Relaxed crystal structures

CoSn8 (P-62m), relaxed in r2SCAN:
{"group": "P-62m", "cell": {"a": 8.065, "c": 4.028}, "sites": [["Co", "1a", 0, 0, 0], ["Sn", "2d", "1/3", "2/3", 0.5], ["Sn", "3f", 0.3458, 0, 0], ["Sn", "3g", 0.7719, 0, 0.5]]}

Sc5Co2 (C2/c), relaxed in r2SCAN:
{"group": "C2/c", "cell": {"a": 14.677, "b": 5.906, "c": 6.383, "beta": 96.29}, "sites": [["Sc", "4e", 0, 0.0719, 0.25], ["Sc", "8f", 0.0933, 0.3824, 0.913], ["Sc", "8f", 0.2182, 0.0659, 0.3166], ["Co", "8f", 0.1112, 0.2187, 0.5699]]}

CoAl5 (I4/mcm), relaxed in r2SCAN:
{"group": "I4/mcm", "cell": {"a": 6.228, "c": 9.465}, "sites": [["Co", "4a", 0, 0, 0.25], ["Al", "4c", 0, 0, 0], ["Al", "16l", 0.1566, 0.6566, 0.1458]]}

CoPd8 (I4/mmm), relaxed in r2SCAN:
{"group": "I4/mmm", "cell": {"a": 8.248, "c": 3.873}, "sites": [["Co", "2a", 0, 0, 0], ["Pd", "8h", 0.3368, 0.3368, 0], ["Pd", "8i", 0.3296, 0, 0]]}

CoRh2 (Cm), relaxed in r2SCAN:
{"group": "Cm", "cell": {"a": 9.619, "b": 2.666, "c": 6.294, "beta": 104.22}, "sites": [["Co", "2a", 0, 0, 0], ["Co", "2a", 0.3351, 0, 0.678], ["Rh", "2a", 0.053, 0, 0.6241], ["Rh", "2a", 0.3935, 0, 0.2823], ["Rh", "2a", 0.6698, 0, 0.3403], ["Rh", "2a", 0.7261, 0, 0.9471]]}

CoRh2 (Immm), relaxed in r2SCAN:
{"group": "Immm", "cell": {"a": 2.672, "b": 8.059, "c": 3.68}, "sites": [["Co", "2a", 0, 0, 0], ["Rh", "4g", 0, 0.3373, 0]]}

Co2Al3 (I4/mmm), relaxed in r2SCAN:
{"group": "I4/mmm", "cell": {"a": 2.949, "c": 14.02}, "sites": [["Co", "4e", 0, 0, 0.3981], ["Al", "2a", 0, 0, 0], ["Al", "4e", 0, 0, 0.1899]]}

Co2Al3 (P-3m1), relaxed in r2SCAN:
{"group": "P-3m1", "cell": {"a": 3.994, "c": 4.844}, "sites": [["Co", "2d", "1/3", "2/3", 0.1422], ["Al", "1a", 0, 0, 0], ["Al", "2d", "1/3", "2/3", 0.6454]]}
